Relaxed structures: Im-3m Li(100) on P42/mnm IrO2(110)

8 cells of Li(100) on 5 of IrO2(110), with [001] along [1-11]; the film is strained by +1.7% and +1.7% in the plane and −2.4% along its normal. The learned potential PET-MAD placed the film on the substrate, for up to three pairs of terminations. DFT then relaxed up to 6 Å on each side of the interface, with the rest of the substrate held and the rest of the film rigid, and the same atoms of each slab alone.

The interface (Ir40Li56O80), relaxed in r2SCAN+rVV10:
176
Lattice="3.1588 6.3217 0 -12.6354 6.3217 0 0 0 35.84" pbc="T T F"
O 0 0.019 6.784
O -9.477 6.34 6.784
O -6.318 6.34 6.784
O -3.159 6.34 6.784
O 0 6.34 6.784
O -1.579 1.975 7.897
O -7.897 4.38 7.892
O -4.738 4.38 7.892
O -1.579 4.38 7.892
O 1.58 4.38 7.892
Ir -11.056 6.339 7.932
Ir -7.897 6.339 7.932
Ir -4.738 6.339 7.932
Ir -1.579 6.339 7.932
Ir 1.58 6.339 7.932
O -11.056 8.297 7.897
O -7.897 8.297 7.897
O -4.738 8.297 7.897
O -1.579 8.297 7.897
O -7.897 10.702 7.892
Ir -6.318 3.179 8.017
Ir -3.159 3.179 8.017
Ir 0 3.179 8.017
Ir -9.477 9.5 8.017
Ir -6.318 9.5 8.017
O -0.001 0.012 9.183
O -9.477 6.334 9.183
O -6.318 6.334 9.183
O -3.159 6.334 9.183
O -0.001 6.334 9.183
O -3.159 3.142 9.934
O 0 3.142 9.934
O -9.477 9.464 9.934
O -6.318 9.464 9.934
O -3.159 9.464 9.934
O -1.58 1.211 11.129
Ir -4.739 3.159 11.132
Ir -1.58 3.159 11.132
Ir 1.579 3.159 11.132
O -7.897 5.105 11.121
O -4.738 5.105 11.121
O -1.579 5.105 11.121
O 1.58 5.105 11.121
Ir -9.476 6.32 11.127
Ir -6.317 6.32 11.127
Ir -3.159 6.32 11.127
Ir 0 6.32 11.127
Ir 3.159 6.32 11.127
O -11.057 7.533 11.129
O -7.898 7.533 11.129
O -4.739 7.533 11.129
O -1.58 7.533 11.129
Ir -7.897 9.48 11.132
Ir -4.738 9.48 11.132
O -7.897 11.427 11.121
O -6.318 3.161 12.352
O -3.159 3.161 12.352
O 0 3.161 12.352
O -9.477 9.483 12.352
O -6.318 9.483 12.352
O 0 0 13.095
O -9.476 6.322 13.095
O -6.318 6.322 13.095
O -3.159 6.322 13.095
O 0 6.322 13.095
O -1.581 1.951 14.318
Ir -6.314 3.162 14.317
Ir -3.158 3.165 14.319
Ir -0.002 3.161 14.318
O -7.895 4.367 14.305
O -4.733 4.375 14.313
O -1.576 4.378 14.32
O 1.579 4.37 14.309
Ir -11.059 6.314 14.305
Ir -7.903 6.316 14.296
Ir -4.736 6.326 14.296
Ir -1.575 6.33 14.302
Ir 1.581 6.321 14.305
O -11.063 8.267 14.315
O -7.903 8.268 14.306
O -4.738 8.275 14.306
O -1.577 8.279 14.31
Ir -9.482 9.478 14.313
Ir -6.318 9.48 14.309
O -7.899 10.686 14.31
O -9.487 6.284 15.492
O -6.322 6.315 15.475
O 0.004 6.348 15.499
O -3.149 6.368 15.486
O -9.475 12.615 15.503
O -3.168 3.168 16.296
O 0.001 3.172 16.283
O -9.485 9.462 16.273
O -6.315 9.497 16.266
O -3.15 9.469 16.288
O -1.578 1.235 17.546
Ir -4.742 3.187 17.525
Ir -1.58 3.203 17.497
O -7.891 5.105 17.541
O -4.742 5.129 17.547
O 1.575 5.098 17.533
Ir -6.306 6.324 17.518
O -7.886 7.504 17.509
Ir -11.051 9.449 17.495
Ir -7.896 9.44 17.487
Ir -4.745 9.477 17.482
O -1.581 5.144 17.625
Ir -9.465 6.305 17.574
Ir -3.165 6.315 17.553
Ir -0.009 6.343 17.561
O -11.049 7.498 17.622
O -4.736 7.529 17.583
Ir -9.473 12.635 17.581
O -1.575 7.55 17.778
O -7.898 11.4 17.807
O -6.328 9.39 18.837
O 0.012 3.206 18.942
O -3.147 3.318 18.875
O -9.463 9.273 18.852
O -6.367 3.228 18.965
Li -0.879 1.556 19.245
Li -7.321 4.937 19.277
Li 0.946 4.899 19.269
Li -2.643 7.813 19.345
Li -5.339 7.888 19.337
Li -4.439 4.787 19.398
Li -10.585 7.778 19.43
Li -8.032 7.845 19.413
Li -9.09 10.956 19.367
Li -1.916 4.758 19.489
Li -6.727 11.041 19.537
Li -0.247 7.988 19.638
Li 0.298 3.12 20.794
Li -3.577 9.531 20.822
Li 2.363 6.275 21.321
Li -5.817 6.262 21.359
Li -0.305 5.756 22.23
Li -8.349 5.64 22.263
Li -3.162 6.908 22.273
Li -6.451 8.942 22.333
Li -11.025 6.992 22.399
Li -9.552 9.987 22.364
Li -1.864 2.408 22.58
Li -4.626 3.822 22.596
Li 0.661 3.137 24.269
Li -2.498 4.718 24.269
Li -5.657 6.298 24.269
Li 2.24 6.298 24.269
Li -8.815 7.878 24.269
Li -0.918 7.878 24.269
Li -4.077 9.459 24.269
Li -7.236 11.039 24.269
Li -1.709 2.348 25.915
Li -4.867 3.929 25.915
Li -8.026 5.509 25.915
Li -0.129 5.509 25.915
Li -11.185 7.09 25.915
Li -3.288 7.09 25.915
Li -6.447 8.67 25.915
Li -9.606 10.25 25.915
Li 0.662 3.143 27.536
Li -2.497 4.723 27.536
Li -5.655 6.303 27.536
Li 2.242 6.303 27.536
Li -8.814 7.884 27.536
Li -0.917 7.884 27.536
Li -4.076 9.464 27.536
Li -7.235 11.045 27.536
Li -1.708 2.352 29.339
Li -4.867 3.932 29.339
Li -8.026 5.513 29.339
Li -0.129 5.513 29.339
Li -11.185 7.093 29.339
Li -3.287 7.093 29.339
Li -6.446 8.674 29.339
Li -9.605 10.254 29.339

The strained slab of Im-3m Li(100) alone (Li56), relaxed in r2SCAN+rVV10:
56
Lattice="3.1588 6.3217 0 -12.6354 6.3217 0 0 0 24" pbc="T T F"
Li -1.697 2.347 6.74
Li -4.856 3.931 6.739
Li -8.016 5.506 6.746
Li -0.115 5.507 6.739
Li -11.177 7.09 6.734
Li -3.273 7.088 6.736
Li -6.435 8.665 6.741
Li -9.597 10.25 6.731
Li 0.676 3.136 8.549
Li 2.254 6.293 8.549
Li -8.81 7.881 8.548
Li -0.908 7.878 8.55
Li -7.233 11.037 8.547
Li -2.486 4.718 8.55
Li -5.64 6.297 8.552
Li -4.064 9.452 8.551
Li -1.695 2.342 10.257
Li -4.854 3.923 10.26
Li -8.016 5.504 10.253
Li -0.116 5.505 10.259
Li -11.173 7.083 10.261
Li -3.274 7.083 10.263
Li -6.437 8.665 10.257
Li -9.595 10.245 10.264
Li 0.673 3.13 11.993
Li -2.486 4.71 11.993
Li -5.644 6.29 11.993
Li 2.253 6.29 11.993
Li -8.803 7.871 11.993
Li -0.906 7.871 11.993
Li -4.065 9.451 11.993
Li -7.224 11.032 11.993
Li -1.697 2.341 13.639
Li -4.855 3.921 13.639
Li -8.014 5.501 13.639
Li -0.117 5.501 13.639
Li -11.173 7.082 13.639
Li -3.276 7.082 13.639
Li -6.435 8.662 13.639
Li -9.594 10.243 13.639
Li 0.674 3.135 15.26
Li -2.485 4.715 15.26
Li -5.643 6.296 15.26
Li 2.254 6.296 15.26
Li -8.802 7.876 15.26
Li -0.905 7.876 15.26
Li -4.064 9.457 15.26
Li -7.223 11.037 15.26
Li -1.696 2.344 17.063
Li -4.855 3.925 17.063
Li -8.014 5.505 17.063
Li -0.116 5.505 17.063
Li -11.172 7.085 17.063
Li -3.275 7.085 17.063
Li -6.434 8.666 17.063
Li -9.593 10.246 17.063
